Relaxed structures from a DFT study of these cases:
- an N dangling bond (backed by three Ga) with O in place of the N near the interface of SiO2 on the polar faces of GaN
- an N dangling bond (backed by three Ga) near the interface of SiO2 on the polar faces of GaN

They can include metastable forms and reference structures, such as a clean host or a free molecule. Learned potentials proposed many of the starting structures, and made any amorphous part.

A periodic cell (Ga79H5N74O74Si33), relaxed in HSE06:
265
Lattice="11.4786 0 0 -0.4415 11.4701 0 0.483 -0.349 25.1699" pbc="T T T"
N 2.314 8.863 0.448
N 8.461 7.218 0.516
N 4.603 11.146 0.617
N 9.371 4.182 0.703
N 3.234 5.74 0.722
N 0.125 6.488 0.728
N 5.416 8.02 0.701
N 6.261 4.868 0.752
N 10.711 9.575 0.834
N 1.884 0.468 0.859
N 10.291 1.204 0.91
N 1.013 3.474 0.853
N 7.72 10.381 0.86
N 4.127 2.722 0.968
O 7.198 1.951 1.096
Ga 4.084 9.367 1.224
Ga 8.017 5.446 1.269
Ga 1.891 7.071 1.271
Ga 10.259 7.745 1.259
Ga 7.201 8.564 1.331
Ga 1.032 10.094 1.324
Ga 6.761 0.139 1.38
Ga 3.713 0.892 1.363
Ga 2.77 3.999 1.433
Ga 11.123 4.746 1.364
Ga 5.008 6.206 1.373
Ga 0.553 1.711 1.499
Ga 8.979 2.451 1.461
Ga 9.458 10.9 1.503
Ga 5.871 3.206 1.559
N 10.252 7.783 3.247
N 4.092 9.328 3.223
N 6.751 0.126 3.348
N 3.676 0.899 3.34
N 11.146 4.732 3.32
N 8.06 5.505 3.259
N 4.989 6.264 3.314
N 1.902 7.055 3.252
N 7.192 8.545 3.282
N 1.022 10.076 3.285
N 0.581 1.685 3.419
N 8.961 2.452 3.407
N 2.766 3.985 3.367
N 9.419 10.855 3.423
N 5.859 3.207 3.464
Ga 3.218 5.777 3.947
Ga 0.122 6.531 3.903
Ga 8.508 7.27 3.938
Ga 5.414 8.059 3.922
Ga 2.35 8.824 3.932
Ga 10.743 9.547 3.949
Ga 1.909 0.383 3.966
Ga 10.291 1.178 4.033
Ga 7.191 1.908 4
Ga 4.077 2.687 4.013
Ga 0.999 3.482 3.995
Ga 9.377 4.254 3.972
Ga 6.317 5.011 3.99
Ga 7.635 10.324 3.972
Ga 4.545 11.088 3.963
N 1.893 0.384 5.919
N 7.174 1.92 5.941
N 0.996 3.466 5.926
N 9.371 4.252 5.919
N 6.305 5.01 5.933
N 3.228 5.767 5.893
N 0.127 6.526 5.875
N 8.505 7.281 5.9
N 5.425 8.054 5.894
N 2.351 8.832 5.893
N 10.747 9.559 5.901
N 7.635 10.327 5.926
N 4.544 11.094 5.926
N 10.287 1.166 5.976
N 4.074 2.697 5.959
Ga 8.937 2.457 6.534
Ga 11.149 4.736 6.53
Ga 1.906 7.041 6.501
Ga 10.271 7.793 6.535
Ga 9.414 10.821 6.545
Ga 6.756 0.134 6.564
Ga 3.65 0.895 6.555
Ga 0.596 1.677 6.566
Ga 5.859 3.22 6.551
Ga 2.748 3.999 6.556
Ga 8.054 5.515 6.594
Ga 4.982 6.277 6.571
Ga 7.188 8.551 6.567
Ga 4.112 9.314 6.571
Ga 1.015 10.083 6.572
N 1.927 7.045 8.429
N 6.764 0.138 8.52
N 3.642 0.9 8.505
N 0.607 1.668 8.521
N 8.921 2.454 8.462
N 5.844 3.229 8.499
N 2.717 4.011 8.495
N 11.141 4.715 8.472
N 4.987 6.272 8.533
N 10.262 7.797 8.489
N 7.197 8.556 8.531
N 4.127 9.314 8.546
N 1.015 10.091 8.547
N 9.434 10.809 8.493
N 8.032 5.51 8.556
Ga 10.268 1.173 9.007
Ga 0.158 6.52 8.997
Ga 7.163 1.948 9.124
Ga 4.049 2.728 9.056
Ga 9.372 4.221 9.124
Ga 2.332 8.795 9.136
Ga 4.546 11.132 9.118
Ga 1.907 0.394 9.223
Ga 0.975 3.46 9.182
Ga 6.263 4.984 9.236
Ga 3.213 5.773 9.173
Ga 8.511 7.284 9.195
Ga 5.461 8.025 9.201
Ga 10.748 9.542 9.202
Ga 7.673 10.34 9.161
N 10.232 1.184 10.884
N 3.986 2.759 10.939
N 0.22 6.521 10.862
N 7.123 1.957 11.072
N 9.354 4.206 11.061
N 3.225 5.766 11.096
N 2.372 8.801 11.084
N 7.74 10.369 11.108
N 4.533 11.15 11.101
N 0.894 3.43 11.203
N 6.214 4.956 11.248
N 8.507 7.271 11.172
N 5.483 8.052 11.219
N 10.79 9.486 11.242
N 1.928 0.406 11.279
Ga 4.127 9.34 11.46
Ga 11.101 4.843 11.598
Ga 6.798 0.16 11.689
Ga 3.746 1.048 11.725
Ga 0.433 1.573 11.691
Ga 8.92 2.415 11.652
Ga 5.717 3.119 11.715
Ga 10.346 7.596 11.661
Ga 9.538 10.908 11.666
Ga 2.714 3.998 11.78
Ga 8.017 5.45 11.763
Ga 1.892 7 11.774
Ga 7.268 8.622 11.878
Ga 1.095 10.033 11.915
Ga 4.911 6.268 11.953
O 10.623 6.043 13.05
O 10.958 0.333 13.17
O 4.872 2.056 13.199
H 2.724 3.929 13.309
H 1.67 6.938 13.288
O 6.644 -0.15 13.43
O 8.948 1.997 13.415
O 8.183 5.306 13.552
O 7.396 8.955 13.668
O 1.478 9.766 13.659
O 4.784 6.384 13.778
Si 9.825 0.933 14.237
Si 9.601 5.578 14.239
Si 7.07 10.372 14.388
O 8.497 11.129 14.727
Si 4.947 2.423 14.804
O 6.05 3.628 14.881
O 3.148 8.066 14.922
Si 2.378 9.485 14.948
O 10.138 4.251 14.962
O 3.543 10.624 14.972
Si 3.923 6.663 15.115
O 3.499 2.91 15.328
O 2.811 5.476 15.305
O 9.612 6.82 15.275
O 10.582 1.681 15.451
O 5.41 1.194 15.73
O 0.973 3.498 15.679
O 6.106 10.252 15.697
Si 10.886 3.202 15.929
Si 2.482 4.02 15.923
O 7.365 5.825 16.033
Si 4.736 11.076 15.975
Si 6.77 4.301 16.169
O 1.516 9.559 16.299
Si 8.512 6.928 16.44
O 4.78 6.762 16.529
O 7.897 3.284 16.707
O 8.178 8.502 16.668
O 10.486 9.849 16.856
O 5.62 4.428 17.306
O 10.342 3.337 17.465
O 2.611 4.122 17.506
Si 0.479 9.574 17.507
Si 9.011 9.633 17.494
O 4.249 10.8 17.489
O 8.102 10.956 17.686
Si 5.266 5.921 17.85
O 9.108 6.449 17.864
Si 8.816 3.19 18.046
O 0.52 8.15 18.299
O 0.891 10.776 18.528
O 6.597 6.413 18.683
O 8.57 1.806 18.82
Si 2.742 4.859 18.916
O 4.058 5.81 18.912
Si 4.881 -0.192 19.023
Si 8.008 0.305 18.993
O 9.371 9.188 19.014
O 8.354 4.347 19.091
Si 8.129 5.953 19.058
O 6.421 0.261 19.157
O 1.456 5.791 19.216
O 3.991 1.14 19.282
Si 0.984 7.29 19.595
O 2.904 3.639 19.941
O 4.027 10.031 19.999
Si 1.189 -0.153 20.053
O 2.257 8.041 20.241
O 1.634 1.389 20.259
Si 3.115 2.082 20.275
O 8.153 11.077 20.337
O 8.596 6.609 20.449
Si 9.428 10.095 20.36
O 10.696 11.081 20.49
O 11.222 7.133 20.648
Si 2.869 9.367 20.935
O 1.688 10.463 21.044
Si 9.758 7.357 21.291
O 9.462 8.941 21.473
O 3.925 2.175 21.666
O 5.339 0.039 22.339
O 3.246 8.925 22.458
Si 4.806 1.471 22.801
O 9.644 6.76 22.817
O 5.721 8.983 23.449
O 4.962 4.516 23.508
O 1.149 7.642 23.527
O 6.001 2.24 23.57
O 9.815 2.251 23.585
O 8.364 4.416 23.64
O 11.057 4.619 23.564
O 2.352 5.039 23.572
O 6.976 6.585 23.662
O 7.798 -0.228 23.84
O 1.115 1.176 23.756
O 4.274 6.932 23.821
Si 2.314 8.696 23.784
Ga 5.619 10.734 23.786
O 9.915 10.653 23.844
Ga 0.789 5.896 23.937
Si 8.527 7.063 23.944
O 8.322 8.649 23.853
O 1.662 10.192 23.883
O 3.689 1.03 23.957
Si 9.794 3.775 24.042
Ga 6.619 3.961 23.967
Ga 10.843 0.9 24.1
Si 3.799 5.393 24.095
Si 5.739 7.573 24.101
Si 2.31 0.27 24.27
Si 8.448 10.182 24.261
H 1.504 3.067 25.002
H 11.138 9.35 24.989
H 4.708 2.384 25.124

A periodic cell (Ga79H5N74O74Si33, charge +1, net moment 1 μB), relaxed in HSE06:
265
Lattice="11.4786 0 0 -0.4415 11.4701 0 0.483 -0.349 25.1699" pbc="T T T"
N 8.464 7.218 0.517
N 2.318 8.861 0.451
N 4.608 11.147 0.618
N 9.377 4.184 0.704
N 3.238 5.739 0.726
N 0.131 6.489 0.733
N 5.42 8.022 0.704
N 6.265 4.87 0.754
N 10.716 9.577 0.834
N 1.89 0.47 0.858
N 10.296 1.205 0.91
N 1.018 3.477 0.855
N 7.726 10.381 0.862
N 4.132 2.723 0.969
O 7.204 1.953 1.099
Ga 4.088 9.369 1.224
Ga 8.022 5.446 1.268
Ga 1.896 7.071 1.273
Ga 10.264 7.747 1.257
Ga 7.205 8.566 1.33
Ga 1.037 10.097 1.322
Ga 6.767 0.141 1.377
Ga 3.719 0.894 1.362
Ga 2.775 4 1.435
Ga 11.128 4.747 1.365
Ga 5.013 6.207 1.373
Ga 0.559 1.713 1.496
Ga 8.985 2.453 1.458
Ga 9.464 10.902 1.501
Ga 5.877 3.207 1.559
N 10.259 7.787 3.249
N 4.099 9.332 3.226
N 6.757 0.13 3.348
N 3.682 0.904 3.341
N 11.153 4.737 3.324
N 8.067 5.508 3.261
N 4.995 6.268 3.316
N 1.908 7.059 3.256
N 7.198 8.548 3.283
N 1.029 10.08 3.286
N 0.587 1.69 3.419
N 8.968 2.456 3.408
N 2.772 3.989 3.37
N 9.426 10.859 3.424
N 5.866 3.211 3.465
Ga 3.224 5.782 3.945
Ga 0.129 6.535 3.9
Ga 8.515 7.274 3.934
Ga 5.421 8.063 3.917
Ga 2.357 8.828 3.929
Ga 10.749 9.551 3.945
Ga 1.915 0.389 3.96
Ga 10.297 1.182 4.028
Ga 7.199 1.912 3.994
Ga 4.084 2.692 4.009
Ga 1.004 3.486 3.992
Ga 9.384 4.258 3.969
Ga 6.324 5.015 3.986
Ga 7.641 10.328 3.966
Ga 4.552 11.093 3.958
N 1.9 0.393 5.918
N 7.183 1.927 5.94
N 1.003 3.474 5.928
N 9.38 4.259 5.922
N 6.314 5.016 5.934
N 3.235 5.775 5.896
N 0.136 6.533 5.88
N 8.514 7.287 5.902
N 5.434 8.06 5.896
N 2.358 8.838 5.896
N 10.754 9.566 5.902
N 7.643 10.333 5.925
N 4.553 11.101 5.926
N 10.294 1.174 5.976
N 4.082 2.705 5.96
Ga 3.657 0.903 6.545
Ga 8.945 2.464 6.529
Ga 5.868 3.226 6.544
Ga 2.756 4.006 6.547
Ga 11.156 4.744 6.527
Ga 1.913 7.049 6.498
Ga 10.279 7.799 6.529
Ga 9.421 10.829 6.536
Ga 6.766 0.141 6.554
Ga 0.601 1.684 6.557
Ga 8.062 5.521 6.588
Ga 4.991 6.282 6.562
Ga 7.198 8.558 6.558
Ga 4.122 9.322 6.56
Ga 1.021 10.093 6.559
N 1.935 7.057 8.439
N 6.777 0.148 8.515
N 3.65 0.912 8.501
N 0.614 1.68 8.52
N 8.93 2.464 8.462
N 5.855 3.236 8.499
N 2.724 4.021 8.494
N 11.151 4.728 8.479
N 4.996 6.278 8.534
N 10.273 7.804 8.493
N 7.209 8.564 8.531
N 4.138 9.325 8.547
N 1.021 10.104 8.544
N 9.44 10.82 8.491
N 8.042 5.517 8.557
Ga 10.275 1.183 9
Ga 4.059 2.739 9.041
Ga 0.166 6.53 8.994
Ga 7.175 1.955 9.118
Ga 9.382 4.228 9.12
Ga 2.342 8.816 9.115
Ga 4.56 11.148 9.1
Ga 1.913 0.408 9.205
Ga 0.983 3.469 9.173
Ga 6.275 4.991 9.223
Ga 3.223 5.779 9.157
Ga 8.521 7.29 9.186
Ga 5.474 8.032 9.181
Ga 10.751 9.556 9.185
Ga 7.681 10.35 9.154
N 10.24 1.197 10.881
N 3.995 2.773 10.929
N 0.229 6.534 10.879
N 7.132 1.963 11.074
N 9.368 4.215 11.064
N 3.233 5.774 11.103
N 2.383 8.84 11.085
N 7.748 10.377 11.108
N 4.548 11.17 11.085
N 0.906 3.441 11.203
N 8.522 7.275 11.171
N 5.494 8.059 11.212
N 10.794 9.501 11.234
N 1.935 0.422 11.277
N 6.224 4.966 11.253
Ga 4.154 9.364 11.425
Ga 11.111 4.846 11.606
Ga 6.807 0.168 11.694
Ga 3.755 1.058 11.699
Ga 0.439 1.589 11.683
Ga 8.928 2.423 11.651
Ga 5.726 3.124 11.697
Ga 1.905 7.03 11.723
Ga 10.35 7.619 11.653
Ga 9.542 10.924 11.657
Ga 2.722 3.995 11.774
Ga 8.032 5.455 11.757
Ga 4.929 6.285 11.918
Ga 7.284 8.627 11.865
Ga 1.085 10.063 11.881
O 10.674 6.036 13.081
O 10.971 0.344 13.169
O 4.862 2.03 13.185
H 2.755 3.928 13.304
O 8.937 1.982 13.412
O 6.188 11.266 13.428
O 8.206 5.3 13.547
O 7.405 8.915 13.664
O 1.416 9.772 13.666
O 4.751 6.455 13.773
H 2.249 7.493 14.029
Si 9.822 0.922 14.229
Si 9.619 5.567 14.242
Si 7.087 10.335 14.376
O 8.508 11.101 14.698
Si 4.928 2.369 14.79
O 2.793 7.858 14.793
O 6.006 3.599 14.887
O 10.139 4.236 14.972
Si 2.277 9.529 14.963
O 3.629 10.381 14.973
Si 3.924 6.535 15.126
O 3.471 2.816 15.34
O 2.826 5.365 15.275
O 9.607 6.804 15.286
O 10.544 1.657 15.472
O 5.366 1.107 15.684
O 0.949 3.439 15.711
O 6.15 10.21 15.71
Si 2.464 3.92 15.945
Si 10.85 3.175 15.95
O 7.312 5.846 16.005
Si 4.769 10.995 15.984
Si 6.732 4.315 16.155
O 1.52 9.559 16.346
Si 8.487 6.923 16.431
O 4.682 6.831 16.532
O 7.845 3.306 16.72
O 8.172 8.499 16.666
O 10.48 9.838 16.839
O 5.545 4.482 17.251
O 10.294 3.332 17.477
O 2.608 4.106 17.511
Si 0.442 9.565 17.547
Si 9.002 9.634 17.49
O 4.232 10.754 17.481
O 8.097 10.96 17.677
Si 5.22 5.951 17.858
O 9.065 6.426 17.853
Si 8.767 3.196 18.06
O 0.505 8.125 18.291
O 0.857 10.768 18.55
O 6.557 6.434 18.665
O 8.519 1.807 18.818
Si 2.715 4.844 18.927
O 4.012 5.827 18.906
Si 4.857 -0.216 19.02
Si 7.985 0.296 18.988
O 9.385 9.203 19.006
O 6.397 0.232 19.132
O 8.293 4.35 19.103
Si 8.089 5.958 19.061
O 1.422 5.768 19.211
O 3.968 1.12 19.257
Si 0.957 7.269 19.602
O 2.901 3.626 19.941
O 3.997 10.01 19.991
Si 1.169 -0.156 20.083
O 2.232 8.022 20.236
O 1.633 1.379 20.275
Si 3.116 2.066 20.277
O 8.13 11.069 20.329
O 8.556 6.626 20.44
Si 9.412 10.1 20.366
O 10.673 11.095 20.511
O 11.187 7.12 20.637
Si 2.848 9.345 20.94
O 1.665 10.439 21.052
Si 9.729 7.354 21.292
O 9.442 8.939 21.468
O 3.95 2.163 21.646
O 5.341 0.031 22.339
O 3.241 8.902 22.451
Si 4.818 1.467 22.8
O 9.626 6.752 22.809
O 5.717 8.979 23.447
O 4.962 4.509 23.511
O 1.145 7.642 23.531
O 6.013 2.236 23.564
O 9.821 2.253 23.585
O 8.367 4.418 23.643
O 11.057 4.626 23.562
O 2.354 5.036 23.573
O 6.972 6.582 23.666
O 7.803 -0.231 23.839
O 1.119 1.169 23.75
O 4.273 6.929 23.824
Si 2.318 8.689 23.79
Ga 5.625 10.73 23.787
O 9.92 10.651 23.843
Ga 0.794 5.894 23.943
Si 8.522 7.059 23.949
O 8.323 8.646 23.855
O 1.683 10.192 23.881
O 3.691 1.041 23.951
Si 9.798 3.776 24.043
Ga 6.623 3.959 23.968
Ga 10.846 0.899 24.099
Si 3.801 5.389 24.098
Si 5.738 7.572 24.104
Si 2.318 0.272 24.268
Si 8.453 10.18 24.262
H 1.511 3.073 25.003
H 11.143 9.351 24.99
H 4.708 2.387 25.125

A periodic cell (Ga79H5N74O74Si33, charge +2), relaxed in HSE06:
265
Lattice="11.4786 0 0 -0.4415 11.4701 0 0.483 -0.349 25.1699" pbc="T T T"
N 2.327 8.863 0.442
N 8.476 7.219 0.511
N 4.616 11.151 0.609
N 9.387 4.188 0.7
N 6.275 4.875 0.747
N 3.246 5.745 0.72
N 0.14 6.493 0.729
N 5.43 8.025 0.694
N 1.9 0.475 0.849
N 1.027 3.482 0.85
N 10.726 9.581 0.828
N 10.305 1.208 0.902
N 7.735 10.385 0.856
N 4.141 2.729 0.962
O 7.212 1.957 1.094
Ga 10.273 7.751 1.247
Ga 4.097 9.372 1.207
Ga 3.728 0.9 1.348
Ga 8.031 5.449 1.256
Ga 1.905 7.076 1.262
Ga 7.216 8.569 1.315
Ga 1.048 10.101 1.308
Ga 6.776 0.145 1.362
Ga 8.994 2.456 1.447
Ga 2.784 4.006 1.426
Ga 11.136 4.752 1.356
Ga 5.022 6.211 1.361
Ga 0.567 1.718 1.483
Ga 5.886 3.212 1.546
Ga 9.473 10.906 1.49
N 10.268 7.792 3.245
N 4.106 9.337 3.218
N 6.766 0.136 3.339
N 3.691 0.911 3.332
N 11.161 4.743 3.321
N 8.075 5.513 3.255
N 5.003 6.273 3.311
N 1.916 7.064 3.254
N 7.208 8.553 3.274
N 1.038 10.086 3.279
N 0.595 1.696 3.411
N 8.976 2.462 3.402
N 2.781 3.995 3.367
N 9.435 10.865 3.417
N 5.875 3.216 3.457
Ga 1.924 0.396 3.943
Ga 3.232 5.788 3.934
Ga 0.137 6.541 3.889
Ga 8.522 7.278 3.92
Ga 5.431 8.069 3.898
Ga 2.365 8.833 3.916
Ga 10.756 9.558 3.929
Ga 7.65 10.334 3.95
Ga 4.561 11.1 3.939
Ga 10.305 1.188 4.015
Ga 7.207 1.918 3.98
Ga 4.094 2.697 3.994
Ga 1.012 3.491 3.979
Ga 9.391 4.263 3.957
Ga 6.333 5.019 3.971
N 1.908 0.402 5.908
N 7.191 1.935 5.933
N 1.01 3.479 5.922
N 9.387 4.265 5.917
N 6.323 5.021 5.926
N 3.242 5.782 5.899
N 0.144 6.539 5.885
N 8.52 7.292 5.895
N 5.444 8.067 5.885
N 2.365 8.843 5.899
N 10.759 9.573 5.893
N 7.651 10.34 5.915
N 4.561 11.111 5.915
N 10.302 1.181 5.97
N 4.092 2.711 5.953
Ga 6.775 0.15 6.536
Ga 3.665 0.909 6.527
Ga 0.607 1.69 6.543
Ga 8.952 2.469 6.517
Ga 5.877 3.232 6.531
Ga 2.763 4.006 6.525
Ga 11.161 4.745 6.51
Ga 5.006 6.289 6.537
Ga 1.919 7.054 6.489
Ga 10.281 7.809 6.509
Ga 7.207 8.566 6.541
Ga 4.137 9.333 6.532
Ga 1.023 10.105 6.534
Ga 9.426 10.838 6.52
Ga 8.07 5.526 6.575
N 6.786 0.157 8.505
N 3.655 0.917 8.492
N 0.62 1.689 8.517
N 8.937 2.47 8.457
N 5.862 3.246 8.496
N 2.731 4.018 8.483
N 11.154 4.73 8.475
N 5.013 6.287 8.523
N 1.939 7.063 8.466
N 10.273 7.815 8.483
N 7.216 8.573 8.52
N 4.155 9.338 8.529
N 1.022 10.12 8.531
N 9.448 10.828 8.483
N 8.048 5.522 8.555
Ga 10.281 1.189 8.991
Ga 4.07 2.738 9.03
Ga 0.14 6.53 8.956
Ga 2.363 8.861 9.047
Ga 7.182 1.962 9.106
Ga 9.383 4.23 9.114
Ga 3.258 5.758 9.099
Ga 7.687 10.36 9.139
Ga 4.572 11.162 9.082
Ga 1.919 0.421 9.191
Ga 0.988 3.475 9.163
Ga 6.286 4.997 9.217
Ga 8.521 7.298 9.172
Ga 5.484 8.044 9.163
Ga 10.753 9.565 9.169
N 10.249 1.203 10.876
N 3.996 2.783 10.921
N 0.208 6.541 10.876
N 7.135 1.973 11.067
N 9.371 4.222 11.064
N 3.246 5.777 11.097
N 2.398 8.86 11.063
N 7.753 10.385 11.097
N 4.55 11.181 11.07
N 0.913 3.452 11.206
N 8.523 7.279 11.161
N 5.498 8.071 11.197
N 10.8 9.5 11.228
N 1.943 0.421 11.288
N 6.213 4.985 11.272
Ga 1.934 7.062 11.305
Ga 4.178 9.384 11.428
Ga 8.932 2.425 11.646
Ga 11.105 4.838 11.622
Ga 9.542 10.929 11.65
Ga 6.814 0.177 11.687
Ga 3.765 1.066 11.695
Ga 0.443 1.592 11.675
Ga 5.73 3.131 11.693
Ga 10.332 7.637 11.663
Ga 2.725 3.985 11.773
Ga 8.033 5.463 11.757
Ga 4.936 6.323 11.927
Ga 7.292 8.638 11.852
Ga 1.076 10.071 11.882
O 10.697 6.052 13.088
O 10.964 0.314 13.167
O 4.871 2.032 13.172
H 2.791 3.985 13.303
O 8.932 1.962 13.399
O 6.164 11.225 13.405
O 8.223 5.318 13.542
O 1.476 9.575 13.61
O 4.571 6.668 13.747
O 7.417 8.897 13.652
Si 9.812 0.902 14.225
Si 9.633 5.568 14.25
Si 7.074 10.312 14.364
O 8.483 11.094 14.694
Si 4.935 2.352 14.782
O 6.005 3.587 14.899
O 3.616 10.347 14.945
O 10.159 4.225 14.954
Si 2.247 9.531 14.984
Si 3.899 6.534 15.177
O 3.472 2.793 15.321
O 2.82 5.34 15.288
O 9.619 6.79 15.31
O 2.694 7.838 15.281
O 10.546 1.64 15.456
O 5.366 1.077 15.653
O 0.956 3.416 15.705
O 6.127 10.17 15.689
Si 10.855 3.155 15.941
H 2.017 7.503 15.892
Si 2.469 3.883 15.953
O 7.344 5.779 16.025
Si 4.757 10.97 15.97
Si 6.756 4.253 16.184
O 1.395 9.744 16.293
O 4.747 6.716 16.544
Si 8.494 6.88 16.458
O 7.873 3.231 16.712
O 8.134 8.445 16.695
O 10.394 9.851 16.831
O 5.593 4.391 17.308
O 10.313 3.304 17.47
O 2.63 4.068 17.515
Si 0.362 9.634 17.537
Si 8.935 9.608 17.508
O 4.21 10.757 17.466
O 7.995 10.905 17.689
Si 5.254 5.864 17.896
O 9.09 6.391 17.874
Si 8.79 3.142 18.061
O 0.537 8.153 18.201
O 0.757 10.806 18.571
O 6.582 6.373 18.693
O 8.552 1.753 18.82
Si 2.699 4.829 18.927
O 4.026 5.773 18.922
Si 4.811 -0.187 19.006
Si 7.935 0.275 19
O 9.38 9.205 19.015
O 6.344 0.288 19.133
O 8.317 4.298 19.099
O 1.418 5.797 19.121
Si 8.117 5.906 19.08
O 3.896 1.134 19.226
Si 0.954 7.294 19.54
O 2.815 3.625 19.963
O 3.958 10.042 19.977
Si 1.107 -0.152 20.121
O 2.235 8.027 20.178
O 1.597 1.37 20.334
Si 3.074 2.066 20.288
O 8.062 11.027 20.337
Si 9.37 10.093 20.385
O 8.581 6.574 20.456
O 11.188 7.155 20.578
O 10.611 11.109 20.558
Si 2.823 9.345 20.919
O 1.608 10.403 21.044
Si 9.742 7.345 21.286
O 9.415 8.919 21.47
O 3.96 2.167 21.623
O 5.338 0.035 22.331
O 3.232 8.887 22.42
Si 4.824 1.477 22.787
O 9.658 6.755 22.809
O 5.717 8.983 23.436
O 6.026 2.244 23.545
O 4.97 4.512 23.507
O 1.145 7.648 23.527
O 9.819 2.253 23.584
O 8.381 4.432 23.641
O 11.073 4.62 23.559
O 2.362 5.043 23.567
O 1.123 1.169 23.743
O 6.984 6.584 23.653
O 7.811 -0.231 23.832
O 4.282 6.934 23.816
Si 2.325 8.689 23.774
O 9.928 10.649 23.836
Ga 5.632 10.735 23.772
O 3.696 1.062 23.94
Ga 0.8 5.898 23.937
Si 8.537 7.055 23.939
O 8.329 8.642 23.856
O 1.709 10.199 23.87
Si 9.808 3.778 24.037
Ga 6.633 3.966 23.954
Ga 10.851 0.899 24.087
Si 3.81 5.394 24.09
Si 5.749 7.575 24.09
Si 2.329 0.28 24.258
Si 8.461 10.179 24.254
H 1.519 3.081 24.997
H 11.15 9.354 24.983
H 4.713 2.395 25.117
